Ag2InN2I (I-4m2)

The formula and the starting structure were drawn at random, so another structure may well be more stable.

Method
VASP relaxed the cell in PBEsol, with PBE PAW potentials (N, Ag, In_d, I), a 520 eV cutoff, Gaussian smearing of 0.1 eV. A copy was also relaxed with the machine-learned potential PET-OMAD-S.

Computing times, on virtual CPUs of a shared server
Method | k-points | One run
PBEsol (VASP) | 10×10×10 | 2.6 min on 1 CPU
PET-OMAD-S | n/a | under 1 s on 1 CPU
One run is the wall time to compute the 6-atom cell from scratch, at fixed geometry with those k-points, plus any analysis of its bands, orbitals and charges, which differs between methods.

The density of states is a broadened average over interpolated bands, and can be 20% or more from the value at the Fermi level itself. The formation energy's elemental references include the I2 molecule.

Properties
Property | PBEsol | PET-OMAD-S
Formation energy (eV/atom) | 0.491 | 0.522
Volume per atom (Å³) | 17.23 | 17.12
Bulk modulus (GPa) | n/a | 101
Density of states at E_F (states/eV per atom) | 0.32 | n/a

It has no band gap in PBEsol, and the states at the Fermi level are mainly Ag d and N p.

Stability
At 0 K, PET-OMAD-S finds no imaginary vibration in a supercell of 48 atoms. In PBEsol it is unstable against its elements.

Structure
{"space_group": "I-4m2 (No. 119)", "abc_angstrom": [4.258, 4.258, 11.404], "angles": [90, 90, 90], "sites": [["N", "4e", 0, 0, 0.3073], ["Ag", "2d", 0.5, 0, 0.25], ["Ag", "2b", 0, 0, 0.5], ["In", "2c", 0, 0.5, 0.25], ["I", "2a", 0, 0, 0]]}